Relaxed point defects in V3B4 (Immm)

Each is one defect in a periodic cell, named by the atoms that it adds and removes. Nearby atoms may have rearranged, and its site needn't be the most stable one. Unless it was free, the lattice is the bulk crystal's, which may come from another functional.

One B vacancy (B51V39), relaxed in r2SCAN:
90
Lattice="7.4211 -1.5124 6.5766 7.4211 -1.5124 -6.5766 1.4842 7.5618 -6.5766" pbc="T T T"
B 8.905 4.542 -11.351
V 7.419 6.05 -10.682
V 5.939 4.541 -9.039
V 11.871 4.541 -9.04
V 8.904 4.559 -9.033
B 7.42 3.029 -8.371
B 10.39 3.029 -8.371
B 4.455 6.05 -8.371
B 7.432 6.05 -8.369
B 5.937 3.026 -7.438
B 11.874 3.025 -7.439
B 8.905 3.064 -7.436
B 5.955 6.05 -7.44
V 7.424 1.515 -6.576
V 10.386 1.515 -6.576
V 4.448 4.54 -6.576
V 7.413 4.535 -6.572
V 10.398 4.534 -6.573
V 13.36 4.539 -6.579
B 5.938 -0.001 -5.712
B 8.906 -0.002 -5.713
B 5.941 3.03 -5.715
B 8.905 3.028 -5.713
B 11.869 3.031 -5.717
B 14.842 3.027 -5.713
B 5.939 6.049 -5.718
B 2.967 6.05 -5.712
B 7.422 -0.005 -4.774
B 10.392 -0.004 -4.778
B 4.453 3.025 -4.778
B 7.423 3.022 -4.776
B 10.386 3.024 -4.778
B 13.356 3.029 -4.778
B 7.436 6.05 -4.806
B 4.454 6.051 -4.779
V 8.908 -1.513 -4.106
V 5.938 1.508 -4.105
V 8.903 1.506 -4.105
V 11.874 1.512 -4.11
V 14.844 1.519 -4.105
V 2.968 4.541 -4.105
V 5.941 4.539 -4.112
V 8.904 4.544 -4.121
V 11.867 4.539 -4.11
V 4.456 -0.004 -2.463
V 7.422 -0.022 -2.456
V 10.388 -0.004 -2.463
V 13.356 -0.001 -2.466
V 1.484 3.033 -2.462
V 4.453 3.025 -2.466
V 7.421 3.017 -2.462
V 10.391 3.026 -2.466
V 7.42 6.048 -2.469
B 8.895 -1.513 -1.793
B 11.872 -1.513 -1.794
B 2.968 1.514 -1.797
B 5.937 1.508 -1.794
B 8.906 1.508 -1.794
B 11.874 1.512 -1.796
B 5.938 4.536 -1.797
B 8.905 4.536 -1.798
B 10.371 -1.513 -0.864
B 13.358 -1.512 -0.862
B 1.484 1.514 -0.862
B 4.453 1.512 -0.863
B 7.422 1.473 -0.86
B 10.39 1.511 -0.862
B 7.422 4.535 -0.862
B 10.389 4.537 -0.862
V 0 0 0
V 2.967 -0.002 -0.002
V 5.929 0.003 0.004
V 8.913 0.002 0.004
V 11.878 -0.003 0.001
V 5.94 3.022 0.001
V 8.903 3.022 0
B 7.421 -1.512 0.812
B 10.387 -1.512 0.859
B 4.458 1.506 0.86
B 7.421 1.509 0.863
B 10.385 1.507 0.861
B 8.891 -1.513 1.771
B 11.872 -1.514 1.798
B 5.94 1.513 1.799
B 8.903 1.515 1.801
V 4.459 -0.002 2.466
V 7.423 -0.007 2.456
V 10.385 -0.002 2.465
V 8.907 -1.511 4.108
B 7.421 0.001 4.778
